Relaxed structures: I41/amd Sn(100) on Cmce CoGe2(111)

5 cells of Sn(100) on 2 of CoGe2(111), with [01-2] along [11-2]; the film is strained by +2.1% and −4.7% in the plane and +1.5% along its normal. The learned potential PET-MAD placed the film on the substrate, for up to three pairs of terminations. DFT then relaxed up to 6 Å on each side of the interface, with the rest of the substrate held and the rest of the film rigid, and the same atoms of each slab alone.

The interface (32 Co, 64 Ge and 40 Sn atoms), relaxed in r2SCAN+rVV10:
136
Lattice="3.4829 7.4648 0 -8.6285 7.4648 0 0 0 38.4" pbc="T T F"
Ge -1.744 2.159 6.69
Ge -2.624 4.679 6.705
Ge -4.316 9.624 6.69
Ge -5.197 12.144 6.705
Ge 0.767 2.38 7.489
Ge -6.61 6.051 7.493
Ge -0.554 6.051 7.493
Ge -1.806 9.845 7.489
Co -4.63 4.685 8.04
Co 1.426 4.685 8.04
Co -5.922 8.383 8.011
Co 0.133 8.383 8.011
Ge -4.019 6.965 8.055
Ge 2.037 6.965 8.055
Co -1.104 1.688 9.038
Co -3.676 9.153 9.038
Ge -3.068 3.115 9.078
Co -2.401 5.45 9.057
Ge -5.641 10.58 9.078
Co -4.974 12.914 9.057
Ge -0.453 4.023 9.411
Ge -7.782 7.749 9.397
Ge -1.727 7.749 9.397
Ge -3.026 11.488 9.411
Ge -4.409 5.498 10.369
Ge 1.647 5.498 10.369
Ge -5.235 7.891 10.355
Ge 0.821 7.891 10.355
Ge -0.442 1.925 11.3
Ge -1.74 5.673 11.322
Ge -3.015 9.39 11.3
Ge -4.313 13.138 11.322
Ge -6.46 10.299 11.493
Ge -0.404 10.299 11.493
Co 0.163 4.224 11.778
Co -7.178 7.969 11.784
Co -1.122 7.968 11.784
Co -2.41 11.689 11.778
Co -3.651 5.008 12.636
Co -4.937 8.74 12.636
Co 1.119 8.74 12.636
Co -6.223 12.473 12.636
Ge -5.648 6.407 12.88
Ge 0.408 6.407 12.88
Ge -1.737 3.573 13.122
Ge -3.032 7.316 13.134
Ge 3.024 7.316 13.134
Ge -4.31 11.037 13.122
Ge 0.878 3.717 14.055
Ge -6.934 8.815 14.055
Ge -0.878 8.815 14.055
Ge -1.694 11.182 14.055
Ge -3.024 5.216 14.975
Ge -4.319 8.959 14.987
Ge 1.737 8.959 14.987
Ge -5.596 12.681 14.975
Ge -6.464 6.125 15.23
Ge -0.408 6.125 15.23
Co -1.117 3.791 15.479
Co -8.457 7.532 15.491
Co -2.402 7.532 15.477
Co -3.69 11.263 15.481
Co -4.939 4.548 16.347
Co -0.163 8.292 16.349
Co 1.116 4.557 16.369
Co -6.227 8.3 16.357
Ge 0.396 2.225 16.646
Ge -2.188 9.688 16.637
Ge -3.021 3.137 16.832
Ge -4.308 6.861 16.819
Ge 1.761 6.861 16.831
Ge -5.594 10.611 16.836
Ge -1.699 7.011 17.741
Ge -0.873 4.63 17.758
Ge -7.746 7.012 17.78
Ge -3.455 12.094 17.782
Ge -4.297 4.764 18.624
Ge 0.487 8.522 18.631
Ge 1.754 4.794 18.678
Ge -5.582 8.536 18.657
Ge -0.442 1.965 19.043
Ge -3.02 9.383 19.022
Co -2.389 3.357 19.239
Co -3.679 7.071 19.208
Co 2.383 7.096 19.247
Co -4.944 10.825 19.233
Co -1.414 7.843 20.014
Co -0.153 4.208 20.082
Ge -2.137 5.539 20.146
Co -7.483 7.82 20.06
Co -2.656 11.598 20.09
Ge -5.628 6.42 20.294
Ge -4.751 12.954 20.308
Ge 0.465 6.476 20.384
Ge -6.907 10.147 20.371
Ge -0.832 10.112 20.394
Sn 2.595 8.057 21.8
Sn -4.207 10.314 21.811
Sn -3.433 7.385 21.976
Sn -2.079 3.346 22.137
Sn -4.989 4.539 22.562
Sn -0.637 8.199 22.606
Sn -6.589 7.249 22.801
Sn 0.179 5.237 22.884
Sn -7.03 10.099 23.104
Sn -5.428 12.853 23.104
Sn -0.885 8.851 25.637
Sn -1.838 11.835 25.613
Sn -1.878 3.24 25.679
Sn -3.943 9.175 25.743
Sn 0.156 5.888 25.842
Sn -2.904 6.231 25.793
Sn 2.642 7.746 25.756
Sn -6.361 7.364 25.855
Sn -4.874 12.13 25.852
Sn 1.208 2.908 25.953
Sn -2.015 3.558 28.779
Sn 0.453 5.393 28.78
Sn -3.044 6.544 28.779
Sn -6.117 6.886 28.78
Sn 2.497 8.037 28.779
Sn -0.576 8.379 28.78
Sn -4.073 9.53 28.779
Sn -7.146 9.872 28.78
Sn -1.605 11.365 28.78
Sn -5.102 12.516 28.779
Sn 1.287 2.772 31.742
Sn -1.82 3.21 31.743
Sn 0.258 5.758 31.742
Sn -2.849 6.196 31.743
Sn -6.312 7.251 31.742
Sn 2.692 7.689 31.743
Sn -0.771 8.744 31.742
Sn -3.878 9.182 31.743
Sn -1.8 11.73 31.742
Sn -4.907 12.168 31.743

The slab of Cmce CoGe2(111) alone (32 Co and 64 Ge atoms), relaxed in r2SCAN+rVV10:
96
Lattice="3.4829 7.4648 0 -8.6285 7.4648 0 0 0 26.88" pbc="T T F"
Ge -1.744 2.159 6.58
Ge -2.624 4.679 6.595
Ge -4.316 9.624 6.58
Ge -5.197 12.144 6.595
Ge 0.767 2.38 7.38
Ge -6.61 6.051 7.383
Ge -0.554 6.051 7.383
Ge -1.806 9.845 7.38
Co -4.63 4.685 7.931
Co 1.426 4.685 7.931
Ge -4.019 6.965 7.945
Ge 2.037 6.965 7.945
Co -5.922 8.383 7.901
Co 0.133 8.383 7.901
Co -1.104 1.688 8.928
Co -2.401 5.45 8.947
Co -3.676 9.153 8.928
Co -4.974 12.914 8.947
Ge -3.068 3.115 8.968
Ge -5.641 10.58 8.968
Ge -0.453 4.023 9.301
Ge -7.782 7.749 9.287
Ge -1.727 7.749 9.287
Ge -3.026 11.488 9.301
Ge -5.235 7.891 10.245
Ge 0.821 7.891 10.245
Ge -4.409 5.498 10.259
Ge 1.647 5.498 10.259
Ge -0.442 1.925 11.191
Ge -1.74 5.673 11.213
Ge -3.015 9.39 11.191
Ge -4.313 13.138 11.213
Ge -6.46 10.299 11.383
Ge -0.404 10.299 11.383
Co 0.163 4.224 11.668
Co -7.178 7.969 11.674
Co -1.122 7.968 11.674
Co -2.41 11.689 11.668
Co -3.651 5.008 12.527
Co -4.937 8.74 12.527
Co 1.119 8.74 12.527
Co -6.223 12.473 12.527
Ge -5.648 6.407 12.77
Ge 0.408 6.407 12.77
Ge -1.737 3.573 13.013
Ge -3.032 7.316 13.025
Ge 3.024 7.316 13.025
Ge -4.31 11.037 13.013
Ge 0.878 3.717 13.945
Ge -6.934 8.815 13.945
Ge -0.878 8.815 13.945
Ge -1.694 11.182 13.945
Ge -3.024 5.216 14.865
Ge -4.319 8.959 14.878
Ge 1.737 8.959 14.878
Ge -5.596 12.681 14.865
Ge -6.464 6.125 15.12
Ge -0.408 6.125 15.12
Co -1.116 3.792 15.366
Co -8.452 7.537 15.366
Co -2.396 7.537 15.366
Co -3.689 11.257 15.366
Co -4.937 4.556 16.231
Co 1.118 4.556 16.231
Co -6.209 8.298 16.251
Co -0.154 8.298 16.251
Ge 0.366 2.21 16.591
Ge -2.207 9.675 16.591
Ge -3.029 3.139 16.736
Ge -4.291 6.86 16.733
Ge 1.765 6.86 16.733
Ge -5.602 10.604 16.736
Ge -0.872 4.639 17.621
Ge -7.732 7.004 17.622
Ge -1.676 7.004 17.622
Ge -3.445 12.104 17.621
Ge -4.314 4.784 18.555
Ge 1.742 4.784 18.555
Ge -5.554 8.536 18.578
Ge 0.502 8.536 18.578
Ge -0.493 1.925 19.064
Co -2.403 3.4 19.089
Co -3.627 7.046 19.096
Co 2.429 7.046 19.096
Ge -3.066 9.39 19.064
Co -4.976 10.865 19.089
Co -0.153 4.188 19.849
Co -7.428 7.836 19.829
Co -1.372 7.836 19.829
Co -2.726 11.652 19.849
Ge -2.108 5.539 20.153
Ge -4.68 13.004 20.154
Ge -5.553 6.441 20.288
Ge 0.503 6.441 20.288
Ge -6.889 10.173 20.309
Ge -0.833 10.173 20.308

The strained slab of I41/amd Sn(100) alone (40 Sn atoms), relaxed in r2SCAN+rVV10:
40
Lattice="3.4829 7.4648 0 -8.6285 7.4648 0 0 0 22.4" pbc="T T F"
Sn -1.976 3.433 6.721
Sn 0.336 5.53 6.721
Sn -3.005 6.42 6.72
Sn -6.234 7.023 6.721
Sn 2.536 7.912 6.72
Sn -0.693 8.516 6.721
Sn -4.034 9.405 6.72
Sn -7.263 10.009 6.72
Sn -1.722 11.502 6.721
Sn -5.064 12.391 6.721
Sn -1.98 3.409 9.687
Sn 0.339 5.556 9.687
Sn -3.009 6.395 9.687
Sn -6.231 7.049 9.687
Sn 2.532 7.888 9.687
Sn -0.69 8.541 9.687
Sn -4.039 9.381 9.687
Sn -7.26 10.035 9.687
Sn -1.719 11.527 9.688
Sn -5.067 12.367 9.687
Sn -2.053 3.562 12.685
Sn 0.415 5.397 12.687
Sn -3.082 6.548 12.685
Sn -6.155 6.89 12.687
Sn 2.459 8.041 12.685
Sn -0.614 8.383 12.687
Sn -4.111 9.534 12.685
Sn -7.184 9.876 12.687
Sn -1.643 11.369 12.687
Sn -5.14 12.52 12.685
Sn 1.249 2.776 15.649
Sn -1.858 3.215 15.649
Sn 0.22 5.762 15.649
Sn -2.887 6.2 15.649
Sn -6.35 7.255 15.649
Sn 2.654 7.693 15.649
Sn -0.809 8.748 15.649
Sn -3.916 9.186 15.649
Sn -1.838 11.734 15.649
Sn -4.945 12.172 15.649

The interface (32 Co, 64 Ge and 40 Sn atoms), relaxed in r2SCAN+rVV10:
136
Lattice="3.4829 7.4648 0 -8.6285 7.4648 0 0 0 40.32" pbc="T T F"
Ge -2.824 5.365 7.417
Ge -5.396 12.829 7.417
Ge -6.565 6.071 8.347
Ge -0.509 6.071 8.347
Ge -3.938 7.308 8.334
Ge 2.118 7.308 8.334
Ge 0.86 2.358 8.466
Ge -1.713 9.823 8.466
Co -4.643 4.659 8.827
Co 1.412 4.659 8.827
Co -5.956 8.339 8.952
Co 0.099 8.339 8.952
Co -1.074 1.727 9.74
Co -3.647 9.192 9.74
Ge -3.03 3.106 9.795
Co -2.426 5.451 9.82
Ge -5.603 10.571 9.795
Co -4.999 12.916 9.82
Ge -0.496 4.04 10.176
Ge -7.843 7.706 10.213
Ge -1.788 7.706 10.213
Ge -3.069 11.505 10.176
Ge -4.408 5.51 11.08
Ge 1.648 5.51 11.08
Ge -5.202 7.87 11.125
Ge 0.854 7.87 11.125
Ge -0.441 1.933 12.035
Ge -3.013 9.398 12.035
Ge -1.748 5.671 12.084
Ge -4.321 13.136 12.084
Ge -6.434 10.315 12.218
Ge -0.379 10.315 12.218
Co 0.161 4.231 12.537
Co -2.412 11.696 12.537
Co -7.186 7.972 12.557
Co -1.131 7.972 12.557
Co -3.651 5.008 13.393
Co -4.937 8.74 13.393
Co 1.119 8.74 13.393
Co -6.223 12.473 13.393
Ge -5.648 6.407 13.636
Ge 0.408 6.407 13.636
Ge -1.737 3.573 13.879
Ge -3.032 7.316 13.891
Ge 3.024 7.316 13.891
Ge -4.31 11.037 13.879
Ge 0.878 3.717 14.811
Ge -6.934 8.815 14.811
Ge -0.878 8.815 14.811
Ge -1.694 11.182 14.811
Ge -3.024 5.216 15.732
Ge -4.319 8.959 15.744
Ge 1.737 8.959 15.744
Ge -5.596 12.681 15.732
Ge -6.464 6.125 15.987
Ge -0.408 6.125 15.987
Co -1.118 3.792 16.23
Co -8.461 7.524 16.23
Co -2.405 7.524 16.23
Co -3.691 11.257 16.23
Co -4.944 4.565 17.115
Co 1.114 4.551 17.116
Co -6.229 8.298 17.117
Co -0.17 8.299 17.112
Ge 0.385 2.221 17.382
Ge -2.176 9.693 17.384
Ge -3.03 3.152 17.604
Ge -4.303 6.869 17.583
Ge 1.753 6.851 17.576
Ge -5.599 10.603 17.598
Ge -0.873 4.64 18.515
Ge -7.756 6.995 18.507
Ge -1.693 7.023 18.529
Ge -3.448 12.092 18.522
Ge -4.314 4.816 19.425
Ge 1.756 4.765 19.424
Ge -5.57 8.527 19.419
Ge 0.493 8.516 19.398
Ge -0.457 1.942 19.762
Ge -3.001 9.42 19.764
Co -2.388 3.376 19.986
Co -3.655 7.091 19.995
Co 2.385 7.056 19.977
Co -4.951 10.825 19.991
Co -7.483 7.839 20.736
Co -0.148 4.167 20.814
Co -1.391 7.89 20.839
Co -2.682 11.631 20.849
Ge -2.105 5.554 20.989
Ge -4.669 12.984 21.004
Ge -0.819 10.164 21.139
Ge 0.487 6.414 21.167
Ge -5.599 6.509 21.238
Ge -6.943 10.134 21.178
Ge -3.315 7.713 22.349
Ge 2.785 7.667 22.341
Sn -4.459 10.369 22.578
Sn -1.75 2.978 22.654
Sn -0.279 8.193 23.27
Sn -1.79 11.758 23.317
Sn 0.4 5.159 23.795
Sn -7.492 9.648 23.915
Sn -2.725 5.576 24.04
Sn -5.269 12.915 24.001
Sn -6.189 7.043 24.064
Sn -2.368 9.384 25.044
Sn 0.35 5.283 26.948
Sn -2.952 6.286 26.927
Sn -7.327 9.834 26.948
Sn -5.089 12.328 26.92
Sn -1.947 3.265 27.048
Sn -6.113 6.745 27.019
Sn 2.58 7.758 26.995
Sn -0.411 8.258 27.066
Sn -4.383 9.307 27.105
Sn -1.476 11.363 27.117
Sn -1.795 2.985 30.015
Sn 0.249 5.628 30.014
Sn -2.824 5.971 30.015
Sn -6.321 7.121 30.014
Sn 2.717 7.464 30.015
Sn -0.78 8.614 30.014
Sn -3.853 8.957 30.015
Sn -7.35 10.107 30.014
Sn -1.809 11.6 30.014
Sn -4.882 11.943 30.015
Sn -1.99 3.35 32.978
Sn 0.444 5.281 32.978
Sn -3.019 6.336 32.978
Sn -6.126 6.774 32.978
Sn 2.522 7.829 32.978
Sn -0.585 8.267 32.978
Sn -4.048 9.322 32.978
Sn -7.155 9.76 32.978
Sn -1.614 11.253 32.978
Sn -5.077 12.308 32.978

The slab of Cmce CoGe2(111) alone (32 Co and 64 Ge atoms), relaxed in r2SCAN+rVV10:
96
Lattice="3.4829 7.4648 0 -8.6285 7.4648 0 0 0 28" pbc="T T F"
Ge -2.824 5.365 6.606
Ge -5.396 12.829 6.606
Ge -6.565 6.071 7.536
Ge -0.509 6.071 7.536
Ge -3.938 7.308 7.523
Ge 2.118 7.308 7.523
Ge 0.86 2.358 7.655
Ge -1.713 9.823 7.655
Co -4.643 4.659 8.017
Co 1.412 4.659 8.017
Co -5.956 8.339 8.141
Co 0.099 8.339 8.141
Co -1.074 1.727 8.929
Co -3.647 9.192 8.929
Ge -3.03 3.106 8.984
Co -2.426 5.451 9.009
Ge -5.603 10.571 8.984
Co -4.999 12.916 9.009
Ge -0.496 4.04 9.365
Ge -7.843 7.706 9.402
Ge -1.788 7.706 9.402
Ge -3.069 11.505 9.365
Ge -4.408 5.51 10.269
Ge 1.648 5.51 10.269
Ge -5.202 7.87 10.314
Ge 0.854 7.87 10.314
Ge -0.441 1.933 11.224
Ge -3.013 9.398 11.224
Ge -1.748 5.671 11.274
Ge -4.321 13.136 11.274
Ge -6.434 10.315 11.407
Ge -0.379 10.315 11.407
Co 0.161 4.231 11.726
Co -7.186 7.972 11.746
Co -1.131 7.972 11.746
Co -2.412 11.696 11.726
Co -3.651 5.008 12.582
Co -4.937 8.74 12.582
Co 1.119 8.74 12.582
Co -6.223 12.473 12.582
Ge -5.648 6.407 12.825
Ge 0.408 6.407 12.825
Ge -1.737 3.573 13.068
Ge -3.032 7.316 13.08
Ge 3.024 7.316 13.08
Ge -4.31 11.037 13.068
Ge 0.878 3.717 14.001
Ge -6.934 8.815 14.001
Ge -0.878 8.815 14.001
Ge -1.694 11.182 14.001
Ge -3.024 5.216 14.921
Ge -4.319 8.959 14.933
Ge 1.737 8.959 14.933
Ge -5.596 12.681 14.921
Ge -6.464 6.125 15.176
Ge -0.408 6.125 15.176
Co -1.118 3.792 15.419
Co -8.461 7.524 15.419
Co -2.405 7.524 15.419
Co -3.691 11.257 15.419
Co -4.935 4.551 16.277
Co 1.121 4.551 16.277
Co -6.241 8.293 16.284
Co -0.185 8.293 16.284
Ge 0.383 2.218 16.613
Ge -2.19 9.682 16.613
Ge -4.308 6.86 16.747
Ge 1.748 6.86 16.747
Ge -3.028 3.124 16.784
Ge -5.601 10.589 16.784
Ge -0.862 4.654 17.701
Ge -7.717 7.007 17.732
Ge -1.661 7.007 17.732
Ge -3.434 12.119 17.701
Ge -4.279 4.832 18.622
Ge 1.777 4.832 18.622
Ge -5.566 8.497 18.637
Ge 0.49 8.497 18.637
Ge -0.451 1.963 19.023
Ge -3.023 9.428 19.023
Co -2.41 3.346 19.104
Co -3.618 7.082 19.054
Co 2.437 7.082 19.054
Co -4.982 10.811 19.104
Co -0.12 4.187 19.881
Co -2.693 11.652 19.881
Co -7.472 7.846 19.97
Co -1.416 7.846 19.97
Ge -6.888 10.163 20.358
Ge -0.833 10.163 20.358
Ge -2.118 5.256 20.501
Ge -5.562 6.459 20.485
Ge 0.494 6.459 20.485
Ge -4.69 12.721 20.501
Ge -3.232 7.237 21.487
Ge 2.824 7.237 21.487

The interface (32 Co, 64 Ge and 40 Sn atoms), relaxed in r2SCAN+rVV10:
136
Lattice="3.4829 7.4648 0 -8.6285 7.4648 0 0 0 38.4" pbc="T T F"
Ge -5.217 6.533 6.788
Ge 0.839 6.533 6.788
Ge -6.571 10.284 6.782
Ge -0.515 10.284 6.782
Ge -1.417 3.684 7.024
Ge -3.99 11.149 7.024
Co -3.355 5.066 7.276
Co -4.717 8.859 7.277
Co 1.339 8.858 7.277
Co -5.928 12.53 7.276
Co 0.155 2.189 8.042
Co -1.069 5.847 8.049
Ge -3.013 7.317 8.044
Ge 3.043 7.317 8.044
Co -2.418 9.654 8.042
Co -3.642 13.312 8.049
Ge -6.587 8.177 8.519
Ge -0.531 8.177 8.519
Ge 0.813 4.445 8.553
Ge -1.759 11.909 8.553
Ge -1.827 2.215 9.471
Ge -2.631 4.605 9.475
Ge -4.4 9.68 9.471
Ge -5.204 12.07 9.475
Ge 0.812 2.382 10.373
Ge -6.5 6.102 10.363
Ge -0.444 6.102 10.363
Ge -1.761 9.846 10.373
Ge -3.844 7.03 10.527
Ge 2.212 7.03 10.527
Co -4.612 4.674 10.88
Co 1.444 4.674 10.88
Co -5.911 8.403 10.864
Co 0.145 8.403 10.864
Co -1.078 1.72 11.728
Co -2.364 5.453 11.728
Co -3.651 9.185 11.728
Co -4.937 12.917 11.728
Ge -3.075 3.12 11.971
Ge -5.648 10.584 11.971
Ge -0.459 4.028 12.226
Ge -7.793 7.75 12.214
Ge -1.737 7.75 12.214
Ge -3.032 11.493 12.226
Ge -4.361 5.527 13.146
Ge 1.694 5.527 13.146
Ge -5.177 7.895 13.146
Ge 0.878 7.895 13.146
Ge -0.451 1.929 14.067
Ge -1.746 5.672 14.079
Ge -3.024 9.393 14.067
Ge -4.318 13.137 14.079
Ge -6.464 10.302 14.322
Ge -0.408 10.302 14.322
Co 0.168 4.237 14.565
Co -7.174 7.969 14.565
Co -1.118 7.969 14.565
Co -2.405 11.701 14.565
Co -3.656 5.005 15.432
Co -4.955 8.729 15.447
Co -6.237 12.478 15.429
Co 1.101 8.74 15.453
Ge -5.657 6.404 15.68
Ge 0.394 6.406 15.697
Ge -1.734 3.573 15.921
Ge -3.032 7.322 15.918
Ge 3.025 7.337 15.924
Ge -4.312 11.021 15.892
Ge -1.698 11.159 16.843
Ge 0.873 3.721 16.88
Ge -6.922 8.825 16.892
Ge -0.873 8.803 16.893
Ge -3.01 5.248 17.745
Ge -5.578 12.691 17.709
Ge -4.307 8.933 17.784
Ge 1.728 8.979 17.782
Ge -6.47 6.155 18.041
Ge -0.433 6.12 18.069
Co -3.694 11.242 18.23
Co -1.116 3.774 18.323
Co -8.434 7.562 18.299
Co -2.394 7.558 18.285
Co -4.918 4.578 19.027
Co 1.137 4.59 19.156
Co -6.184 8.327 19.242
Co -0.113 8.296 19.241
Ge 0.423 2.248 19.458
Ge 1.795 6.828 19.513
Ge -2.145 9.729 19.48
Ge -5.563 10.64 19.547
Ge -3.083 3.205 19.624
Ge -4.342 6.791 19.691
Ge -3.363 12.085 20.427
Ge -1.77 7.038 20.52
Ge -0.9 4.604 20.582
Ge -7.745 7.023 20.57
Sn 1.838 4.555 21.724
Sn 0.689 8.246 21.76
Sn -5.783 8.891 21.892
Sn -2.791 9.455 22.192
Sn -0.283 2.538 22.466
Sn -3.574 3.489 22.663
Sn -4.334 6.33 22.697
Sn 3.125 6.852 23.149
Sn -3.289 12.216 23.174
Sn -1.409 6.837 23.428
Sn 0.041 2.381 25.507
Sn -3.347 3.422 25.655
Sn -5.412 9.429 25.721
Sn 2.212 4.911 25.801
Sn -4.425 6.431 25.759
Sn -7.446 6.962 25.834
Sn 1.085 7.9 25.803
Sn -2.02 8.475 25.823
Sn -0.855 5.252 25.893
Sn -3.005 11.322 25.906
Sn -0.159 2.814 28.796
Sn -3.232 3.157 28.797
Sn -1.188 5.8 28.796
Sn -4.261 6.143 28.797
Sn -7.758 7.293 28.796
Sn 1.28 7.636 28.797
Sn -2.217 8.786 28.796
Sn -5.29 9.129 28.797
Sn -3.246 11.772 28.796
Sn -6.319 12.115 28.797
Sn 0.036 2.467 31.759
Sn -3.427 3.522 31.759
Sn 2.114 5.015 31.759
Sn -0.993 5.453 31.759
Sn -4.456 6.508 31.759
Sn -7.563 6.946 31.759
Sn 1.085 8.001 31.759
Sn -2.022 8.439 31.759
Sn -5.485 9.494 31.759
Sn -3.051 11.425 31.759

The slab of Cmce CoGe2(111) alone (32 Co and 64 Ge atoms), relaxed in r2SCAN+rVV10:
96
Lattice="3.4829 7.4648 0 -8.6285 7.4648 0 0 0 26.88" pbc="T T F"
Ge -5.217 6.533 6.582
Ge 0.839 6.533 6.582
Ge -6.571 10.284 6.576
Ge -0.515 10.284 6.576
Ge -1.417 3.684 6.817
Ge -3.99 11.149 6.817
Co -3.355 5.066 7.069
Co -4.717 8.859 7.071
Co 1.339 8.858 7.071
Co -5.928 12.53 7.069
Co 0.155 2.189 7.836
Co -1.069 5.847 7.842
Ge -3.013 7.317 7.838
Ge 3.043 7.317 7.838
Co -2.418 9.654 7.836
Co -3.642 13.312 7.842
Ge 0.813 4.445 8.346
Ge -6.587 8.177 8.313
Ge -0.531 8.177 8.313
Ge -1.759 11.909 8.346
Ge -1.827 2.215 9.264
Ge -2.631 4.605 9.269
Ge -4.4 9.68 9.264
Ge -5.204 12.07 9.269
Ge 0.812 2.382 10.167
Ge -6.5 6.102 10.157
Ge -0.444 6.102 10.157
Ge -1.761 9.846 10.167
Ge -3.844 7.03 10.32
Ge 2.212 7.03 10.32
Co -4.612 4.674 10.673
Co 1.444 4.674 10.673
Co -5.911 8.403 10.657
Co 0.145 8.403 10.657
Co -1.078 1.72 11.522
Co -2.364 5.453 11.522
Co -3.651 9.185 11.522
Co -4.937 12.917 11.522
Ge -3.075 3.12 11.765
Ge -5.648 10.584 11.765
Ge -0.459 4.028 12.02
Ge -7.793 7.75 12.008
Ge -1.737 7.75 12.008
Ge -3.032 11.493 12.02
Ge -4.361 5.527 12.94
Ge 1.694 5.527 12.94
Ge -5.177 7.895 12.94
Ge 0.878 7.895 12.94
Ge -0.451 1.929 13.86
Ge -1.746 5.672 13.873
Ge -3.024 9.393 13.86
Ge -4.318 13.137 13.873
Ge -6.464 10.302 14.115
Ge -0.408 10.302 14.115
Co 0.168 4.237 14.358
Co -7.174 7.969 14.358
Co -1.118 7.969 14.358
Co -2.405 11.701 14.358
Co -3.672 5.014 15.224
Co -4.959 8.731 15.206
Co 1.097 8.731 15.207
Co -6.245 12.479 15.224
Ge -5.665 6.407 15.539
Ge 0.391 6.407 15.539
Ge -1.746 3.567 15.678
Ge -3.039 7.324 15.699
Ge 3.017 7.324 15.7
Ge -4.319 11.032 15.678
Ge 0.928 3.722 16.683
Ge -6.887 8.84 16.689
Ge -0.831 8.84 16.689
Ge -1.645 11.187 16.683
Ge -1.71 1.512 17.571
Ge -3.009 5.236 17.584
Ge -4.283 8.977 17.571
Ge -5.581 12.701 17.584
Ge -6.485 6.125 17.942
Ge -0.43 6.125 17.942
Co -1.061 3.777 17.955
Co -8.428 7.583 17.991
Co -2.372 7.583 17.99
Co -3.634 11.242 17.955
Co -4.905 4.568 18.927
Co 1.151 4.567 18.927
Co -6.182 8.337 18.94
Co -0.127 8.337 18.941
Ge 0.458 2.242 19.408
Ge -2.962 3.177 19.44
Ge -4.274 6.871 19.447
Ge 1.782 6.871 19.447
Ge -2.116 9.707 19.408
Ge -5.535 10.642 19.44
Ge -0.82 4.293 20.381
Ge -7.848 7.25 20.361
Ge -1.793 7.25 20.361
Ge -3.393 11.756 20.382
